Relaxed point defects in Ti6Mg21O26 (Fm-3m)

Each is one defect in a periodic cell, named by the atoms that it adds and removes. Nearby atoms may have rearranged, and its site needn't be the most stable one. Unless it was free, the lattice is the bulk crystal's, which may come from another functional.

One Ti vacancy (Mg42O52Ti11), relaxed in r2SCAN:
105
Lattice="-6.3254 -6.3254 0 6.3254 -6.3254 0 0 0 12.6507" pbc="T T T"
Ti 0.006 -10.697 0
O 2.065 -10.402 0
Mg -2.177 -8.35 0
O -0.03 -8.432 0
Mg 2.074 -8.397 0
O 4.218 -8.429 0
O -2.012 -6.325 0
Mg -0.019 -6.325 0
O 2.097 -6.325 0
Ti 4.457 -6.325 0
Mg -2.177 -4.299 0
Mg 2.074 -4.253 0
O -0.03 -4.218 0
O 4.218 -4.221 0
O 2.065 -2.248 0
Ti 0.006 -1.953 0
Ti -6.295 -6.325 1.892
Mg -2.168 -6.325 2.039
O -0.015 -10.539 2.098
Mg 4.177 -8.457 2.121
Mg -4.21 -8.398 2.066
O -2.133 -8.438 2.105
Mg -0.02 -8.393 2.086
O 2.1 -8.419 2.117
O -0.009 -6.325 2.093
Mg 2.072 -6.325 2.096
O 4.229 -6.325 2.107
Mg -4.21 -4.251 2.066
Mg -0.02 -4.257 2.086
O -2.133 -4.212 2.105
O 2.1 -4.23 2.117
Mg 4.177 -4.193 2.121
O -0.015 -2.11 2.098
O -4.275 -6.325 2.222
Mg -0.011 -10.557 4.237
O 2.088 -10.529 4.218
O -0.022 -8.461 4.185
Mg -2.145 -8.436 4.201
Mg 2.1 -8.45 4.2
O 4.203 -8.436 4.206
Mg -4.254 -6.325 4.244
O -2.146 -6.325 4.193
O 2.124 -6.325 4.192
Mg 4.218 -6.325 4.24
O 6.289 -6.325 4.216
Mg -2.145 -4.214 4.201
O -0.022 -4.188 4.185
Mg 2.1 -4.2 4.2
O 4.203 -4.214 4.206
Mg -0.011 -2.093 4.237
O 2.088 -2.121 4.218
Ti -0.02 -6.325 4.429
O -0.021 -10.567 6.326
Mg 2.071 -10.557 6.326
O -2.15 -8.458 6.326
O 2.116 -8.453 6.326
Mg 4.218 -8.417 6.326
Ti -0.018 -8.214 6.326
O -4.267 -6.325 6.326
Ti -1.907 -6.325 6.326
Ti 1.873 -6.325 6.326
O 4.221 -6.325 6.326
Mg 6.302 -6.325 6.326
Ti -0.018 -4.435 6.326
O -2.15 -4.192 6.326
O 2.116 -4.196 6.326
Mg 4.218 -4.232 6.326
O -0.021 -2.082 6.326
Mg 2.071 -2.093 6.326
Ti -0.021 -6.325 8.222
Mg -0.011 -10.557 8.414
O 2.088 -10.529 8.433
O 4.203 -8.435 8.446
Mg -4.254 -6.325 8.407
Mg 4.218 -6.325 8.411
O 6.289 -6.325 8.435
O 4.203 -4.214 8.446
Mg -0.011 -2.093 8.414
O 2.088 -2.121 8.433
O -0.022 -8.461 8.466
Mg -2.145 -8.436 8.45
Mg 2.1 -8.45 8.451
O -2.146 -6.325 8.459
O 2.124 -6.325 8.46
Mg -2.145 -4.214 8.45
O -0.022 -4.188 8.466
Mg 2.1 -4.2 8.451
O -4.274 -6.325 10.43
Mg 4.177 -8.457 10.53
O -2.133 -8.438 10.546
O 2.1 -8.419 10.534
O 4.229 -6.325 10.544
O -2.133 -4.212 10.546
O 2.1 -4.23 10.534
Mg 4.177 -4.193 10.53
O -0.015 -10.539 10.553
Mg -4.21 -8.398 10.586
Mg -0.02 -8.393 10.565
Mg -2.168 -6.325 10.612
O -0.009 -6.325 10.558
Mg 2.072 -6.325 10.555
Mg -4.21 -4.251 10.586
Mg -0.02 -4.256 10.565
O -0.015 -2.11 10.554
Ti -6.295 -6.325 10.76
